Relaxed surfaces of AlGeFe6 (R-3m)

Miller indices refer to the conventional cell with roughly a = 4.1 Å, c = 20.1 Å. A slab's termination, or an adsorbate's site, needn't be the most stable one. Unless it was free, the lattice is the bulk crystal's, which may come from another functional.

A (11-20) slab (5 Al, 30 Fe and 5 Ge atoms, net moment 77.9 μB), relaxed in r2SCAN:
40
Lattice="7.0434 0 0 -2.3723 6.6708 0 0 0 22.3153" pbc="T T F"
Ge 2.336 3.335 6.936
Al 0 0 7.037
Fe 2.395 0.829 7.026
Fe -0.037 2.552 6.999
Fe 4.708 4.119 6.999
Fe 2.276 5.841 7.026
Fe 4.719 1.654 7.241
Fe -0.047 5.017 7.241
Fe 5.863 0.82 9.13
Fe 1.137 1.662 9.098
Fe 3.474 2.517 9.108
Al -1.186 3.335 9.133
Fe 1.198 4.153 9.108
Fe 3.534 5.009 9.098
Fe -1.192 5.851 9.13
Ge 3.522 0 9.153
Al 0 0 11.158
Fe 2.34 0.848 11.158
Fe 4.703 1.677 11.158
Fe 0.004 2.502 11.158
Ge 2.336 3.335 11.158
Fe 4.667 4.169 11.158
Fe -0.032 4.994 11.158
Fe 2.331 5.823 11.158
Ge 3.522 0 13.162
Fe 5.863 0.82 13.186
Fe 1.137 1.662 13.218
Fe 3.474 2.517 13.208
Al -1.186 3.335 13.182
Fe 1.198 4.153 13.208
Fe 3.534 5.009 13.218
Fe -1.192 5.851 13.186
Fe 4.719 1.654 15.074
Fe -0.047 5.017 15.074
Al 0 0 15.278
Fe 2.395 0.829 15.29
Fe -0.037 2.552 15.316
Fe 4.708 4.119 15.316
Fe 2.276 5.841 15.29
Ge 2.336 3.335 15.379

A (11-20) slab with C added as an adsorbate (5 Al, 1 C, 30 Fe and 5 Ge atoms, net moment 76 μB), relaxed in r2SCAN with the first 24 atoms held:
41
Lattice="7.0434 0 0 -2.3723 6.6708 0 0 0 22.3153" pbc="T T F"
Fe -0.037 2.552 5.749
Ge 2.336 3.335 5.686
Fe 4.708 4.119 5.749
Al 0 0 5.787
Fe 2.395 0.829 5.776
Fe 2.276 5.841 5.776
Fe 4.719 1.654 5.991
Fe -0.047 5.017 5.991
Fe 1.137 1.662 7.848
Fe 3.534 5.009 7.848
Ge 3.522 0 7.903
Fe 5.863 0.82 7.88
Fe 3.474 2.517 7.858
Al -1.186 3.335 7.883
Fe 1.198 4.153 7.858
Fe -1.192 5.851 7.88
Al 0 0 9.908
Fe 2.34 0.848 9.908
Fe 4.703 1.677 9.908
Fe 0.004 2.502 9.908
Ge 2.336 3.335 9.908
Fe 4.667 4.169 9.908
Fe -0.032 4.994 9.908
Fe 2.331 5.823 9.908
Ge 3.522 0 11.843
Fe 1.119 1.579 11.847
Fe 3.552 5.091 11.847
Fe 5.845 0.858 11.97
Al -1.186 3.335 11.971
Fe -1.174 5.813 11.97
Fe 3.393 2.567 12.199
Fe 1.278 4.103 12.199
Fe 2.457 0.852 13.901
Fe 0.313 2.408 13.936
Fe 4.358 4.263 13.936
Fe 2.214 5.819 13.901
Fe 4.911 1.68 14.01
Fe -0.24 4.991 14.01
Al 0 0 14.077
C -1.186 3.335 14.419
Ge 2.336 3.335 14.593

A (11-20) slab with C added as an adsorbate (5 Al, 1 C, 30 Fe and 5 Ge atoms, net moment 76.2 μB), relaxed in r2SCAN with the first 24 atoms held:
41
Lattice="7.0434 0 0 -2.3723 6.6708 0 0 0 22.3153" pbc="T T F"
Fe -0.037 2.552 5.749
Ge 2.336 3.335 5.686
Fe 4.708 4.119 5.749
Al 0 0 5.787
Fe 2.395 0.829 5.776
Fe 2.276 5.841 5.776
Fe 4.719 1.654 5.991
Fe -0.047 5.017 5.991
Fe 1.137 1.662 7.848
Fe 3.534 5.009 7.848
Ge 3.522 0 7.903
Fe 5.863 0.82 7.88
Fe 3.474 2.517 7.858
Al -1.186 3.335 7.883
Fe 1.198 4.153 7.858
Fe -1.192 5.851 7.88
Al 0 0 9.908
Fe 2.34 0.848 9.908
Fe 4.703 1.677 9.908
Fe 0.004 2.502 9.908
Ge 2.336 3.335 9.908
Fe 4.667 4.169 9.908
Fe -0.032 4.994 9.908
Fe 2.331 5.823 9.908
Ge 3.522 0 11.871
Fe 1.088 1.7 11.925
Al -1.186 3.335 11.906
Fe 3.583 4.971 11.925
Fe 5.837 0.797 11.989
Fe 3.473 2.472 12.028
Fe 1.198 4.199 12.028
Fe -1.166 5.873 11.989
Fe 2.15 1.02 14.001
Fe 4.663 1.526 13.95
Fe -0.102 2.589 14.024
Fe 4.773 4.082 14.024
Fe 0.008 5.144 13.95
Fe 2.521 5.651 14.001
Al 0 0 14.114
Ge 2.336 3.335 14.202
C 3.522 0 14.588

A (11-20) slab (5 Al, 30 Fe and 5 Ge atoms, net moment 78 μB), relaxed in r2SCAN with the first 24 atoms held:
40
Lattice="7.0434 0 0 -2.3723 6.6708 0 0 0 22.3153" pbc="T T F"
Fe -0.037 2.552 5.749
Ge 2.336 3.335 5.686
Fe 4.708 4.119 5.749
Al 0 0 5.787
Fe 2.395 0.829 5.776
Fe 2.276 5.841 5.776
Fe 4.719 1.654 5.991
Fe -0.047 5.017 5.991
Fe 1.137 1.662 7.848
Fe 3.534 5.009 7.848
Ge 3.522 0 7.903
Fe 5.863 0.82 7.88
Fe 3.474 2.517 7.858
Al -1.186 3.335 7.883
Fe 1.198 4.153 7.858
Fe -1.192 5.851 7.88
Al 0 0 9.908
Fe 2.34 0.848 9.908
Fe 4.703 1.677 9.908
Fe 0.004 2.502 9.908
Ge 2.336 3.335 9.908
Fe 4.667 4.169 9.908
Fe -0.032 4.994 9.908
Fe 2.331 5.823 9.908
Ge 3.522 0 11.883
Fe 5.836 0.845 11.947
Fe 1.1 1.596 11.892
Al -1.186 3.335 11.93
Fe 3.571 5.075 11.892
Fe -1.165 5.826 11.947
Fe 3.399 2.579 12.133
Fe 1.272 4.092 12.133
Fe 2.417 0.916 13.923
Fe 0.102 2.56 13.939
Fe 4.57 4.111 13.939
Fe 2.254 5.755 13.923
Al 0 0 14.03
Fe 4.841 1.61 13.971
Fe -0.17 5.061 13.971
Ge 2.336 3.335 14.498

A (11-20) slab with O added as an adsorbate (5 Al, 30 Fe, 5 Ge and 1 O atoms, net moment 77.7 μB), relaxed in r2SCAN with the first 24 atoms held:
41
Lattice="7.0434 0 0 -2.3723 6.6708 0 0 0 22.3153" pbc="T T F"
Fe -0.037 2.552 5.749
Ge 2.336 3.335 5.686
Fe 4.708 4.119 5.749
Al 0 0 5.787
Fe 2.395 0.829 5.776
Fe 2.276 5.841 5.776
Fe 4.719 1.654 5.991
Fe -0.047 5.017 5.991
Fe 1.137 1.662 7.848
Fe 3.534 5.009 7.848
Ge 3.522 0 7.903
Fe 5.863 0.82 7.88
Fe 3.474 2.517 7.858
Al -1.186 3.335 7.883
Fe 1.198 4.153 7.858
Fe -1.192 5.851 7.88
Al 0 0 9.908
Fe 2.34 0.848 9.908
Fe 4.703 1.677 9.908
Fe 0.004 2.502 9.908
Ge 2.336 3.335 9.908
Fe 4.667 4.169 9.908
Fe -0.032 4.994 9.908
Fe 2.331 5.823 9.908
Fe 5.709 0.639 11.944
Al 5.742 3.157 11.921
Fe 1.065 3.992 11.923
Fe 3.425 4.821 11.937
Fe -1.317 5.678 11.92
Fe 0.992 1.495 11.985
Fe 3.365 2.318 11.99
Ge 1.006 6.485 11.951
Fe -0.21 4.785 13.821
Fe 4.421 1.196 13.931
Fe 2.096 0.565 14.027
Fe 4.445 3.809 14.039
Fe 2.138 5.45 13.983
Al 4.464 6.333 13.993
Fe -0.288 2.223 14.088
Ge 2.031 3.022 14.056
O 5.219 2.464 15.106

A (11-20) slab with O added as an adsorbate (5 Al, 30 Fe, 5 Ge and 1 O atoms, net moment 77.9 μB), relaxed in r2SCAN with the first 24 atoms held:
41
Lattice="7.0434 0 0 -2.3723 6.6708 0 0 0 22.3153" pbc="T T F"
Fe -0.037 2.552 5.749
Ge 2.336 3.335 5.686
Fe 4.708 4.119 5.749
Al 0 0 5.787
Fe 2.395 0.829 5.776
Fe 2.276 5.841 5.776
Fe 4.719 1.654 5.991
Fe -0.047 5.017 5.991
Fe 1.137 1.662 7.848
Fe 3.534 5.009 7.848
Ge 3.522 0 7.903
Fe 5.863 0.82 7.88
Fe 3.474 2.517 7.858
Al -1.186 3.335 7.883
Fe 1.198 4.153 7.858
Fe -1.192 5.851 7.88
Al 0 0 9.908
Fe 2.34 0.848 9.908
Fe 4.703 1.677 9.908
Fe 0.004 2.502 9.908
Ge 2.336 3.335 9.908
Fe 4.667 4.169 9.908
Fe -0.032 4.994 9.908
Fe 2.331 5.823 9.908
Ge 3.629 0.176 11.913
Fe 5.973 0.992 11.942
Fe 1.266 1.795 11.95
Al -1.081 3.534 11.947
Fe -1.065 6.027 11.906
Fe 3.594 2.669 11.959
Fe 1.336 4.31 11.962
Fe 3.686 5.16 11.995
Fe 4.893 1.954 13.872
Fe 0.245 2.843 13.934
Fe 0.197 5.265 13.86
Fe 2.47 6.098 13.938
Al 0.05 0.392 14.108
Fe 2.523 1.072 14.108
Ge 2.609 3.597 14.127
Fe 4.93 4.476 14.174
O -1.059 6.126 14.981
